Relaxed structures from a DFT study of Co substituting for Ni at the Σ5 (310)[001] symmetric tilt grain boundary in CsCl-type NiAl

They can include metastable forms and reference structures, such as a clean host or a free molecule. Learned potentials proposed many of the starting structures, and made any amorphous part.

A periodic cell (Al84CoNi83, net moment 1.7 μB), relaxed in r2SCAN with the first 24 atoms held:
168
Lattice="8.5913 0 0 0 9.056 0 0 0 26.1439" pbc="T T T"
Ni 0 1.01 0
Ni 2.864 1.01 0
Ni 5.728 1.01 0
Al 1.432 5.395 0
Al 4.296 5.395 0
Al 7.159 5.395 0
Ni 0 7.196 1.179
Ni 2.864 7.196 1.179
Ni 5.728 7.196 1.179
Al 1.432 2.71 1.275
Al 4.296 2.71 1.275
Al 7.159 2.71 1.275
Al 1.432 0.002 1.853
Al 4.296 0.002 1.853
Al 7.159 0.002 1.853
Al 1.432 0.002 24.291
Al 4.296 0.002 24.291
Al 7.159 0.002 24.291
Al 1.432 2.71 24.869
Al 4.296 2.71 24.869
Al 7.159 2.71 24.869
Ni 0 7.196 24.965
Ni 2.864 7.196 24.965
Ni 5.728 7.196 24.965
Ni 0 4.571 2.01
Ni 2.864 4.571 2.009
Ni 5.728 4.571 2.009
Al 1.432 6.341 2.915
Al 4.296 6.341 2.914
Al 7.161 6.341 2.916
Ni 0 1.768 2.967
Ni 2.864 1.768 2.967
Ni 5.727 1.768 2.967
Ni 0.001 8.176 3.737
Ni 2.865 8.174 3.736
Ni 5.729 8.174 3.736
Al 1.432 3.622 3.852
Al 4.297 3.621 3.851
Al 7.161 3.622 3.852
Al 1.433 0.892 4.736
Al 4.296 0.891 4.738
Al 7.159 0.891 4.736
Ni 0.001 5.444 4.737
Ni 2.865 5.44 4.726
Ni 5.729 5.441 4.726
Al 1.434 7.267 5.59
Al 4.297 7.267 5.586
Al 7.16 7.267 5.59
Ni 0.002 2.695 5.677
Ni 2.865 2.696 5.677
Ni 5.73 2.696 5.677
Ni 0.002 0.003 6.531
Al 1.433 4.524 6.538
Al 4.297 4.524 6.535
Al 7.161 4.525 6.538
Ni 2.863 9.054 6.534
Ni 5.732 9.053 6.534
Ni 0.002 6.359 7.403
Ni 2.869 6.356 7.389
Ni 5.725 6.356 7.389
Al 1.437 1.786 7.479
Al 4.298 1.787 7.479
Al 7.158 1.786 7.479
Ni 0.002 3.597 8.348
Ni 2.866 3.613 8.348
Ni 5.729 3.613 8.347
Al 1.435 8.162 8.336
Al 4.298 8.165 8.324
Al 7.162 8.162 8.336
Al 1.437 5.432 9.221
Al 4.298 5.427 9.22
Al 7.159 5.432 9.221
Ni 0.002 0.882 9.329
Ni 2.87 0.882 9.335
Ni 5.725 0.882 9.335
Co 0.004 7.276 10.119
Ni 2.882 7.287 10.102
Ni 5.716 7.287 10.102
Al 1.437 2.714 10.157
Al 4.298 2.708 10.158
Al 7.159 2.714 10.157
Ni 0.004 4.495 11.058
Ni 2.876 4.473 11.069
Ni 5.723 4.474 11.069
Al 1.435 9.052 11.215
Al 4.299 9.054 11.226
Al 7.162 9.052 11.214
Al 1.45 6.338 11.801
Al 4.299 6.339 11.806
Al 7.148 6.339 11.801
Ni 0.003 1.877 11.89
Ni 2.864 1.855 11.894
Ni 5.733 1.855 11.894
Ni 0.004 8.025 13.038
Al 1.438 3.656 13.077
Al 4.3 3.652 13.079
Al 7.162 3.656 13.077
Ni 2.874 8.042 13.083
Ni 5.725 8.043 13.082
Ni 2.867 1.849 14.254
Ni 5.733 1.849 14.254
Ni 0.004 1.853 14.254
Al 1.439 6.339 14.35
Al 4.3 6.339 14.354
Al 7.162 6.339 14.35
Al 1.431 9.044 14.925
Al 4.3 9.047 14.936
Al 7.168 9.044 14.925
Ni 0.004 4.481 15.082
Ni 2.869 4.476 15.086
Ni 5.731 4.476 15.086
Al 1.435 2.707 15.988
Al 4.3 2.705 15.989
Al 7.165 2.707 15.988
Ni 0.004 7.277 16.042
Ni 2.867 7.28 16.047
Ni 5.733 7.28 16.047
Ni 0.004 0.873 16.811
Ni 2.865 0.874 16.813
Ni 5.734 0.874 16.813
Al 1.435 5.428 16.928
Al 4.299 5.428 16.928
Al 7.163 5.428 16.928
Ni 0.003 3.61 17.801
Ni 2.866 3.607 17.8
Ni 5.731 3.607 17.8
Al 1.433 8.157 17.814
Al 4.299 8.158 17.814
Al 7.165 8.157 17.814
Al 1.434 1.783 18.664
Al 4.298 1.783 18.663
Al 7.163 1.783 18.664
Ni 0.003 6.35 18.759
Ni 2.866 6.353 18.754
Ni 5.731 6.353 18.754
Al 1.435 4.523 19.61
Al 4.298 4.523 19.609
Al 7.161 4.523 19.61
Ni 0.002 9.051 19.611
Ni 2.866 9.052 19.61
Ni 5.73 9.052 19.61
Ni 0.002 2.694 20.466
Ni 2.866 2.694 20.465
Ni 5.729 2.694 20.465
Al 1.434 7.264 20.557
Al 4.297 7.265 20.556
Al 7.161 7.264 20.557
Al 1.433 0.89 21.407
Al 4.297 0.889 21.406
Al 7.16 0.89 21.407
Ni 0.001 5.438 21.419
Ni 2.865 5.439 21.418
Ni 5.729 5.439 21.418
Al 1.433 3.619 22.293
Al 4.297 3.619 22.292
Al 7.16 3.619 22.292
Ni 0.001 8.174 22.407
Ni 2.865 8.174 22.408
Ni 5.728 8.174 22.408
Ni 0 1.768 23.176
Ni 2.864 1.768 23.175
Ni 5.727 1.768 23.175
Al 1.433 6.34 23.23
Al 4.296 6.34 23.23
Al 7.16 6.34 23.23
Ni 0 4.571 24.135
Ni 2.864 4.571 24.135
Ni 5.728 4.571 24.135

A periodic cell (Al84CoNi83, net moment 1.4 μB), relaxed in r2SCAN with the first 24 atoms held:
168
Lattice="8.5913 0 0 0 9.056 0 0 0 26.1439" pbc="T T T"
Ni 0 1.01 0
Ni 2.864 1.01 0
Ni 5.728 1.01 0
Al 1.432 5.395 0
Al 4.296 5.395 0
Al 7.159 5.395 0
Ni 0 7.196 1.179
Ni 2.864 7.196 1.179
Ni 5.728 7.196 1.179
Al 1.432 2.71 1.275
Al 4.296 2.71 1.275
Al 7.159 2.71 1.275
Al 1.432 0.002 1.853
Al 4.296 0.002 1.853
Al 7.159 0.002 1.853
Al 1.432 0.002 24.291
Al 4.296 0.002 24.291
Al 7.159 0.002 24.291
Al 1.432 2.71 24.869
Al 4.296 2.71 24.869
Al 7.159 2.71 24.869
Ni 0 7.196 24.965
Ni 2.864 7.196 24.965
Ni 5.728 7.196 24.965
Ni 0 4.57 2.008
Ni 2.864 4.571 2.009
Ni 5.728 4.571 2.009
Al 1.432 6.341 2.914
Al 4.296 6.341 2.915
Al 7.16 6.341 2.915
Ni 0 1.767 2.968
Ni 2.864 1.768 2.969
Ni 5.727 1.768 2.969
Ni 0.001 8.174 3.737
Ni 2.865 8.174 3.737
Ni 5.729 8.174 3.737
Al 1.433 3.621 3.852
Al 4.296 3.621 3.852
Al 7.16 3.621 3.852
Al 1.433 0.891 4.739
Al 4.296 0.891 4.74
Al 7.16 0.891 4.739
Ni 0.002 5.44 4.724
Ni 2.865 5.441 4.726
Ni 5.73 5.441 4.726
Al 1.432 7.266 5.592
Al 4.297 7.267 5.591
Al 7.162 7.266 5.592
Ni 0.002 2.697 5.68
Ni 2.865 2.697 5.679
Ni 5.729 2.697 5.679
Ni 0.002 0 6.537
Al 1.432 4.529 6.537
Al 4.298 4.528 6.537
Al 7.163 4.529 6.537
Ni 2.865 9.055 6.538
Ni 5.731 9.055 6.538
Ni 0.002 6.361 7.404
Ni 2.865 6.358 7.395
Ni 5.73 6.358 7.395
Al 1.435 1.788 7.483
Al 4.298 1.787 7.484
Al 7.161 1.788 7.483
Ni 2.865 3.615 8.347
Ni 5.731 3.615 8.347
Al 1.433 8.164 8.337
Al 4.299 8.163 8.333
Al 7.164 8.164 8.338
Ni 0.002 3.612 8.35
Al 1.433 5.435 9.223
Al 4.299 5.431 9.221
Al 7.164 5.435 9.223
Ni 0.002 0.885 9.334
Ni 2.865 0.879 9.338
Ni 5.731 0.878 9.338
Ni 0.004 7.3 10.124
Ni 2.87 7.283 10.103
Ni 5.729 7.283 10.103
Al 1.438 2.711 10.159
Al 4.299 2.717 10.157
Al 7.16 2.711 10.159
Ni 0.004 4.473 11.06
Ni 2.862 4.487 11.068
Ni 5.737 4.487 11.068
Al 1.438 9.053 11.228
Al 4.299 9.052 11.211
Al 7.16 9.053 11.228
Al 1.433 6.344 11.801
Al 4.3 6.34 11.798
Al 7.167 6.344 11.801
Ni 0.003 1.859 11.895
Ni 2.872 1.859 11.893
Ni 5.726 1.859 11.893
Al 1.437 3.65 13.073
Al 4.3 3.66 13.073
Al 7.163 3.65 13.073
Co 0.005 8.004 13.074
Ni 2.892 8.047 13.073
Ni 5.708 8.047 13.072
Ni 0.005 1.857 14.252
Ni 2.873 1.858 14.254
Ni 5.727 1.858 14.254
Al 1.434 6.343 14.345
Al 4.301 6.34 14.349
Al 7.167 6.343 14.345
Al 1.44 9.052 14.919
Al 4.3 9.05 14.936
Al 7.16 9.052 14.919
Ni 0.004 4.471 15.086
Ni 2.863 4.485 15.079
Ni 5.738 4.486 15.079
Al 1.439 2.71 15.988
Al 4.3 2.716 15.99
Al 7.161 2.71 15.988
Ni 0.005 7.298 16.023
Ni 2.871 7.28 16.045
Ni 5.729 7.28 16.045
Ni 0.004 0.883 16.813
Ni 2.866 0.877 16.809
Ni 5.733 0.877 16.809
Al 1.434 5.434 16.924
Al 4.299 5.43 16.926
Al 7.165 5.434 16.924
Ni 0.004 3.612 17.796
Ni 2.866 3.614 17.8
Ni 5.732 3.614 17.8
Al 1.434 8.162 17.808
Al 4.299 8.162 17.813
Al 7.164 8.162 17.809
Al 1.436 1.787 18.663
Al 4.299 1.787 18.662
Al 7.162 1.787 18.663
Ni 0.003 6.359 18.743
Ni 2.866 6.356 18.752
Ni 5.731 6.356 18.751
Ni 0.003 -0.001 19.609
Al 1.433 4.528 19.608
Al 4.298 4.527 19.609
Al 7.163 4.528 19.608
Ni 2.865 9.054 19.608
Ni 5.731 9.054 19.608
Ni 0.002 2.697 20.465
Ni 2.866 2.698 20.465
Ni 5.73 2.698 20.465
Al 1.432 7.266 20.553
Al 4.298 7.266 20.555
Al 7.163 7.265 20.553
Al 1.433 0.891 21.406
Al 4.297 0.891 21.404
Al 7.16 0.891 21.405
Ni 0.002 5.439 21.421
Ni 2.864 5.441 21.418
Ni 5.73 5.441 21.418
Al 1.433 3.621 22.292
Al 4.297 3.621 22.292
Al 7.161 3.621 22.292
Ni 0.001 8.174 22.407
Ni 2.864 8.174 22.406
Ni 5.729 8.174 22.406
Ni 0 1.768 23.175
Ni 2.864 1.769 23.174
Ni 5.728 1.769 23.174
Al 1.432 6.341 23.23
Al 4.296 6.341 23.23
Al 7.16 6.341 23.23
Ni 0 4.571 24.136
Ni 2.864 4.571 24.135
Ni 5.728 4.571 24.135

A periodic cell (Al84CoNi83, net moment 1.7 μB), relaxed in r2SCAN with the first 24 atoms held:
168
Lattice="8.5913 0 0 0 9.056 0 0 0 26.1439" pbc="T T T"
Ni 0 1.01 0
Ni 2.864 1.01 0
Ni 5.728 1.01 0
Al 1.432 5.395 0
Al 4.296 5.395 0
Al 7.159 5.395 0
Ni 0 7.196 1.179
Ni 2.864 7.196 1.179
Ni 5.728 7.196 1.179
Al 1.432 2.71 1.275
Al 4.296 2.71 1.275
Al 7.159 2.71 1.275
Al 1.432 0.002 1.853
Al 4.296 0.002 1.853
Al 7.159 0.002 1.853
Al 1.432 0.002 24.291
Al 4.296 0.002 24.291
Al 7.159 0.002 24.291
Al 1.432 2.71 24.869
Al 4.296 2.71 24.869
Al 7.159 2.71 24.869
Ni 0 7.196 24.965
Ni 2.864 7.196 24.965
Ni 5.728 7.196 24.965
Ni 0 4.57 2.009
Ni 2.864 4.57 2.009
Ni 5.728 4.57 2.009
Al 1.433 6.34 2.913
Al 4.296 6.34 2.914
Al 7.16 6.34 2.913
Ni 0 1.766 2.967
Ni 2.864 1.767 2.967
Ni 5.728 1.767 2.968
Ni 0.001 8.173 3.736
Ni 2.865 8.173 3.736
Ni 5.728 8.173 3.736
Al 1.432 3.619 3.852
Al 4.296 3.619 3.852
Al 7.161 3.619 3.852
Al 1.432 0.891 4.737
Al 4.296 0.889 4.737
Al 7.161 0.891 4.738
Ni 0.002 5.44 4.725
Ni 2.865 5.439 4.726
Ni 5.729 5.438 4.726
Al 1.434 7.265 5.587
Al 4.297 7.264 5.589
Al 7.16 7.264 5.587
Ni 0.002 2.696 5.686
Ni 2.865 2.694 5.679
Ni 5.73 2.694 5.679
Al 1.433 4.524 6.536
Al 4.297 4.524 6.534
Al 7.161 4.524 6.536
Ni 0.002 9.049 6.531
Ni 2.863 9.052 6.532
Ni 5.731 9.052 6.532
Ni 0.002 6.356 7.387
Ni 2.863 6.354 7.393
Ni 5.731 6.353 7.393
Al 1.432 1.782 7.484
Al 4.298 1.782 7.479
Al 7.163 1.782 7.484
Ni 2.868 3.606 8.344
Ni 5.727 3.607 8.344
Al 1.434 8.158 8.33
Al 4.298 8.163 8.326
Al 7.162 8.158 8.33
Ni 0.002 3.611 8.352
Al 1.436 5.428 9.221
Al 4.298 5.433 9.214
Al 7.16 5.428 9.221
Ni 0.002 0.86 9.342
Ni 2.863 0.878 9.334
Ni 5.732 0.878 9.334
Ni 0.003 7.27 10.104
Ni 2.874 7.289 10.098
Ni 5.725 7.289 10.098
Al 1.432 2.709 10.162
Al 4.298 2.702 10.153
Al 7.165 2.708 10.162
Co 0.003 4.498 11.079
Ni 2.883 4.478 11.064
Ni 5.714 4.478 11.064
Al 1.437 9.05 11.216
Al 4.299 9.05 11.215
Al 7.16 9.05 11.216
Al 1.445 6.349 11.796
Al 4.299 6.349 11.798
Al 7.153 6.349 11.797
Ni 0.003 1.854 11.907
Ni 2.871 1.852 11.895
Ni 5.726 1.852 11.895
Al 1.438 3.658 13.073
Al 4.3 3.657 13.082
Al 7.162 3.657 13.073
Ni 2.864 8.041 13.071
Ni 5.735 8.042 13.071
Ni 0.004 8.057 13.075
Ni 0.004 1.855 14.26
Ni 2.866 1.859 14.255
Ni 5.734 1.859 14.255
Al 1.44 6.347 14.349
Al 4.301 6.344 14.348
Al 7.161 6.348 14.349
Al 1.438 9.052 14.932
Al 4.3 9.052 14.928
Al 7.161 9.052 14.932
Ni 0.004 4.491 15.091
Ni 2.864 4.485 15.084
Ni 5.737 4.485 15.084
Al 1.435 2.714 15.991
Al 4.3 2.714 15.988
Al 7.165 2.714 15.991
Ni 0.004 7.281 16.038
Ni 2.871 7.285 16.046
Ni 5.729 7.285 16.046
Ni 0.004 0.877 16.813
Ni 2.869 0.88 16.812
Ni 5.73 0.88 16.812
Al 1.437 5.434 16.929
Al 4.299 5.432 16.927
Al 7.162 5.434 16.929
Ni 0.003 3.615 17.805
Ni 2.866 3.614 17.8
Ni 5.732 3.614 17.8
Al 1.435 8.161 17.812
Al 4.299 8.163 17.815
Al 7.163 8.161 17.812
Al 1.435 1.787 18.664
Al 4.299 1.788 18.664
Al 7.162 1.787 18.664
Ni 0.003 6.356 18.753
Ni 2.867 6.357 18.755
Ni 5.73 6.357 18.755
Al 1.435 4.528 19.611
Al 4.298 4.527 19.61
Al 7.161 4.527 19.611
Ni 0.002 9.054 19.608
Ni 2.866 9.055 19.61
Ni 5.731 9.055 19.61
Ni 0.002 2.698 20.465
Ni 2.866 2.697 20.466
Ni 5.73 2.697 20.466
Al 1.433 7.267 20.556
Al 4.297 7.267 20.557
Al 7.162 7.267 20.556
Al 1.433 0.892 21.406
Al 4.297 0.892 21.406
Al 7.161 0.892 21.406
Ni 0.002 5.441 21.42
Ni 2.865 5.441 21.419
Ni 5.729 5.441 21.419
Al 1.433 3.621 22.293
Al 4.297 3.621 22.293
Al 7.161 3.621 22.293
Ni 0.001 8.175 22.408
Ni 2.865 8.175 22.408
Ni 5.728 8.175 22.408
Ni 0 1.769 23.176
Ni 2.864 1.769 23.175
Ni 5.728 1.769 23.175
Al 1.433 6.341 23.23
Al 4.296 6.341 23.231
Al 7.16 6.341 23.23
Ni 0 4.571 24.136
Ni 2.864 4.571 24.135
Ni 5.728 4.571 24.135

A periodic cell (Al84CoNi83, net moment 1.5 μB), relaxed in r2SCAN with the first 24 atoms held:
168
Lattice="8.5913 0 0 0 9.056 0 0 0 26.1439" pbc="T T T"
Ni 0 1.01 0
Ni 2.864 1.01 0
Ni 5.728 1.01 0
Al 1.432 5.395 0
Al 4.296 5.395 0
Al 7.159 5.395 0
Ni 0 7.196 1.179
Ni 2.864 7.196 1.179
Ni 5.728 7.196 1.179
Al 1.432 2.71 1.275
Al 4.296 2.71 1.275
Al 7.159 2.71 1.275
Al 1.432 0.002 1.853
Al 4.296 0.002 1.853
Al 7.159 0.002 1.853
Al 1.432 0.002 24.291
Al 4.296 0.002 24.291
Al 7.159 0.002 24.291
Al 1.432 2.71 24.869
Al 4.296 2.71 24.869
Al 7.159 2.71 24.869
Ni 0 7.196 24.965
Ni 2.864 7.196 24.965
Ni 5.728 7.196 24.965
Ni 0 4.571 2.009
Ni 2.864 4.57 2.009
Ni 5.727 4.57 2.009
Al 1.432 6.34 2.914
Al 4.296 6.34 2.914
Al 7.16 6.34 2.914
Ni 0 1.767 2.968
Ni 2.864 1.767 2.967
Ni 5.727 1.767 2.968
Ni 0.001 8.173 3.739
Ni 2.865 8.174 3.736
Ni 5.729 8.174 3.736
Al 1.433 3.62 3.851
Al 4.296 3.619 3.852
Al 7.16 3.62 3.851
Al 1.432 0.89 4.738
Al 4.296 0.89 4.738
Al 7.16 0.89 4.738
Ni 0.002 5.439 4.726
Ni 2.866 5.439 4.725
Ni 5.728 5.439 4.725
Al 1.433 7.265 5.588
Al 4.297 7.266 5.587
Al 7.16 7.265 5.588
Ni 0.002 2.696 5.677
Ni 2.864 2.694 5.678
Ni 5.73 2.694 5.678
Al 1.434 4.524 6.534
Al 4.297 4.523 6.536
Al 7.16 4.524 6.534
Ni 0.002 9.053 6.538
Ni 2.865 9.053 6.534
Ni 5.729 9.053 6.534
Ni 0.002 6.352 7.39
Ni 2.866 6.355 7.39
Ni 5.729 6.355 7.39
Al 1.433 1.784 7.483
Al 4.297 1.785 7.479
Al 7.162 1.784 7.483
Ni 0.002 3.614 8.343
Ni 2.862 3.609 8.348
Ni 5.733 3.608 8.348
Al 1.435 8.157 8.333
Al 4.298 8.16 8.329
Al 7.162 8.157 8.333
Al 1.439 5.431 9.216
Al 4.298 5.433 9.216
Al 7.157 5.431 9.216
Ni 0.002 0.866 9.331
Ni 2.869 0.877 9.332
Ni 5.726 0.877 9.332
Al 4.298 2.714 10.149
Ni 0.004 7.263 10.107
Ni 2.87 7.286 10.103
Ni 5.728 7.287 10.103
Al 1.43 2.705 10.162
Al 7.167 2.705 10.162
Ni 0.003 4.495 11.045
Ni 2.871 4.484 11.058
Ni 5.727 4.484 11.058
Al 4.298 9.047 11.218
Al 1.434 9.052 11.216
Al 7.163 9.052 11.216
Al 1.441 6.345 11.801
Al 4.299 6.343 11.799
Al 7.157 6.345 11.801
Co 0.003 1.874 11.948
Ni 2.881 1.86 11.893
Ni 5.716 1.86 11.893
Al 1.443 3.669 13.07
Al 4.3 3.662 13.075
Al 7.157 3.67 13.07
Ni 0.004 8.04 13.076
Ni 2.869 8.047 13.074
Ni 5.73 8.048 13.074
Ni 0.004 1.861 14.266
Ni 2.869 1.855 14.251
Ni 5.731 1.855 14.251
Al 4.301 6.345 14.349
Al 1.433 6.342 14.35
Al 7.168 6.342 14.35
Al 1.435 9.05 14.929
Al 4.3 9.05 14.93
Al 7.165 9.05 14.929
Ni 0.004 4.468 15.084
Ni 2.867 4.483 15.083
Ni 5.733 4.483 15.083
Al 1.444 2.711 15.995
Al 4.3 2.712 15.987
Al 7.156 2.711 15.995
Ni 0.004 7.29 16.045
Ni 2.867 7.284 16.044
Ni 5.733 7.284 16.044
Ni 0.004 0.883 16.818
Ni 2.869 0.876 16.811
Ni 5.73 0.876 16.811
Al 1.434 5.432 16.925
Al 4.299 5.433 16.926
Al 7.164 5.432 16.926
Ni 0.003 3.61 17.799
Ni 2.869 3.614 17.802
Ni 5.728 3.615 17.802
Al 1.436 8.162 17.814
Al 4.299 8.16 17.813
Al 7.162 8.162 17.814
Al 1.437 1.787 18.666
Al 4.298 1.786 18.663
Al 7.16 1.787 18.666
Ni 0.003 6.355 18.752
Ni 2.866 6.356 18.755
Ni 5.73 6.356 18.754
Ni 0.002 0 19.608
Al 1.434 4.526 19.609
Al 4.298 4.527 19.611
Al 7.162 4.526 19.609
Ni 2.867 9.054 19.611
Ni 5.729 9.054 19.611
Ni 0.002 2.697 20.466
Ni 2.866 2.697 20.466
Ni 5.729 2.697 20.466
Al 1.433 7.266 20.556
Al 4.297 7.266 20.557
Al 7.162 7.266 20.556
Al 1.433 0.891 21.407
Al 4.297 0.892 21.407
Al 7.161 0.891 21.406
Ni 0.001 5.44 21.418
Ni 2.865 5.441 21.419
Ni 5.729 5.441 21.419
Al 1.433 3.621 22.293
Al 4.297 3.621 22.293
Al 7.161 3.621 22.293
Ni 0.001 8.175 22.408
Ni 2.865 8.174 22.408
Ni 5.728 8.174 22.407
Ni 0 1.769 23.176
Ni 2.864 1.769 23.175
Ni 5.728 1.769 23.175
Al 1.432 6.341 23.23
Al 4.296 6.341 23.23
Al 7.16 6.341 23.23
Ni 0 4.571 24.136
Ni 2.864 4.571 24.136
Ni 5.728 4.571 24.135

A slab (Al84CoNi83, net moment 3.5 μB), relaxed in r2SCAN with the first 24 atoms held:
168
Lattice="8.5913 0 0 0 9.056 0 0 0 38.56" pbc="T T F"
Al 1.433 8.987 15.665
Al 4.297 8.987 15.665
Al 7.16 8.987 15.665
Al 1.433 2.622 16.239
Al 4.297 2.622 16.239
Al 7.16 2.622 16.239
Ni 0.001 7.125 16.329
Ni 2.865 7.125 16.329
Ni 5.728 7.125 16.329
Ni 0.001 0.925 17.533
Ni 2.865 0.925 17.533
Ni 5.728 0.925 17.533
Al 1.433 5.325 17.505
Al 4.297 5.325 17.505
Al 7.16 5.325 17.505
Ni 0.001 7.131 18.692
Ni 2.865 7.131 18.692
Ni 5.728 7.131 18.692
Al 1.433 2.632 18.786
Al 4.297 2.632 18.786
Al 7.16 2.632 18.786
Al 1.433 8.985 19.389
Al 4.297 8.985 19.389
Al 7.16 8.985 19.389
Al 1.439 8.836 6.509
Al 4.298 8.82 6.483
Al 7.157 8.836 6.509
Ni 0.002 4.58 6.641
Ni 2.854 4.569 6.637
Ni 5.741 4.569 6.637
Al 4.298 2.732 7.24
Al 1.429 2.717 7.254
Al 7.166 2.717 7.254
Ni 0.003 7.141 7.394
Ni 2.87 7.129 7.384
Ni 5.726 7.13 7.384
Ni 2.889 0.879 8.132
Ni 5.707 0.878 8.132
Co 0.002 0.868 8.151
Al 1.435 5.376 8.333
Al 4.298 5.374 8.328
Al 7.161 5.376 8.333
Ni 0.002 3.511 9.206
Ni 2.873 3.515 9.21
Ni 5.723 3.514 9.209
Al 1.44 8.076 9.161
Al 4.298 8.073 9.162
Al 7.156 8.076 9.161
Al 1.44 1.699 10.02
Al 4.298 1.696 10.029
Al 7.156 1.699 10.02
Ni 0.002 6.268 10.142
Ni 2.867 6.283 10.147
Ni 5.729 6.283 10.147
Al 1.437 4.438 10.987
Al 4.298 4.44 10.989
Al 7.159 4.438 10.987
Ni 0.002 8.965 10.964
Ni 2.87 8.955 10.996
Ni 5.725 8.955 10.996
Ni 0.002 2.607 11.849
Ni 2.864 2.601 11.846
Ni 5.731 2.6 11.846
Al 1.431 7.18 11.931
Al 4.297 7.178 11.936
Al 7.164 7.181 11.931
Al 1.431 0.805 12.772
Al 4.297 0.805 12.779
Al 7.163 0.805 12.772
Ni 0.002 5.354 12.795
Ni 2.864 5.356 12.796
Ni 5.73 5.356 12.796
Al 1.434 3.541 13.665
Al 4.298 3.541 13.665
Al 7.161 3.541 13.665
Ni 0.002 8.098 13.77
Ni 2.864 8.096 13.775
Ni 5.731 8.097 13.775
Ni 0.001 1.693 14.532
Ni 2.864 1.692 14.532
Ni 5.731 1.692 14.531
Al 1.432 6.26 14.603
Al 4.297 6.259 14.604
Al 7.162 6.26 14.603
Ni 0.001 4.486 15.505
Ni 2.865 4.487 15.505
Ni 5.729 4.487 15.505
Ni 0.002 4.507 19.498
Ni 2.866 4.506 19.499
Ni 5.729 4.507 19.499
Al 1.433 6.27 20.427
Al 4.297 6.27 20.427
Al 7.161 6.271 20.427
Ni 0.001 1.698 20.487
Ni 2.865 1.699 20.488
Ni 5.728 1.698 20.488
Al 1.433 3.563 21.345
Al 4.297 3.563 21.346
Al 7.161 3.563 21.345
Ni 0.002 8.091 21.275
Ni 2.865 8.091 21.275
Ni 5.729 8.091 21.275
Ni 0.002 5.371 22.235
Ni 2.866 5.371 22.235
Ni 5.73 5.371 22.235
Al 1.433 0.814 22.254
Al 4.297 0.814 22.254
Al 7.161 0.814 22.254
Ni 0.003 2.645 23.149
Ni 2.866 2.644 23.149
Ni 5.73 2.645 23.149
Al 1.434 7.181 23.131
Al 4.298 7.18 23.131
Al 7.162 7.18 23.131
Al 1.434 4.463 24.048
Al 4.298 4.463 24.049
Al 7.162 4.463 24.048
Ni 0.003 8.975 24.059
Ni 2.866 8.975 24.059
Ni 5.73 8.975 24.059
Al 1.435 1.743 24.945
Al 4.299 1.743 24.945
Al 7.162 1.743 24.945
Ni 0.003 6.265 24.962
Ni 2.867 6.265 24.961
Ni 5.73 6.265 24.961
Ni 0.003 3.556 25.851
Ni 2.867 3.556 25.851
Ni 5.731 3.556 25.851
Al 1.435 8.072 25.861
Al 4.299 8.072 25.861
Al 7.163 8.072 25.861
Ni 0.003 0.859 26.746
Ni 2.867 0.859 26.746
Ni 5.731 0.859 26.746
Al 1.435 5.348 26.796
Al 4.299 5.348 26.796
Al 7.163 5.348 26.796
Al 1.436 2.677 27.666
Al 4.3 2.677 27.666
Al 7.163 2.677 27.666
Ni 0.004 7.143 27.661
Ni 2.868 7.143 27.661
Ni 5.731 7.143 27.661
Al 1.436 8.982 28.52
Al 4.3 8.982 28.52
Al 7.163 8.982 28.52
Ni 0.004 4.467 28.676
Ni 2.868 4.467 28.676
Ni 5.732 4.467 28.676
Ni 0.004 1.724 29.398
Ni 2.868 1.724 29.398
Ni 5.731 1.724 29.398
Al 1.436 6.289 29.569
Al 4.3 6.289 29.569
Al 7.163 6.289 29.569
Ni 0.004 8.129 30.229
Ni 2.868 8.129 30.229
Ni 5.731 8.129 30.229
Al 1.436 3.506 30.442
Al 4.3 3.506 30.442
Al 7.163 3.506 30.442
Al 1.436 0.707 31.291
Al 4.3 0.707 31.291
Al 7.164 0.707 31.291
Ni 0.004 2.457 32.029
Ni 2.868 2.457 32.029
Ni 5.732 2.457 32.029
